Relaxed crystal structures

YScSb (P4/nmm), relaxed in r2SCAN+rVV10:
{"group": "P4/nmm", "origin": 2, "cell": {"a": 4.324, "c": 8.162}, "sites": [["Y", "2c", 0.25, 0.25, 0.3503], ["Sc", "2a", 0.75, 0.25, 0], ["Sb", "2c", 0.25, 0.25, 0.7358]]}

Ti10Sn3Sb3 (P-62m), relaxed in r2SCAN+rVV10:
{"group": "P-62m", "cell": {"a": 8.018, "c": 5.381}, "sites": [["Ti", "3f", 0.2566, 0, 0], ["Ti", "3g", 0.7784, 0, 0.5], ["Ti", "4h", "1/3", "2/3", 0.2476], ["Sn", "3f", 0.6163, 0, 0], ["Sb", "3g", 0.3976, 0, 0.5]]}

Ti10Sn3Sb3 (P-62m), relaxed in PBEsol:
{"group": "P-62m", "cell": {"a": 7.966, "c": 5.36}, "sites": [["Ti", "3f", 0.2527, 0, 0], ["Ti", "3g", 0.7607, 0, 0.5], ["Ti", "4h", "1/3", "2/3", 0.2492], ["Sn", "3f", 0.6135, 0, 0], ["Sb", "3g", 0.3923, 0, 0.5]]}
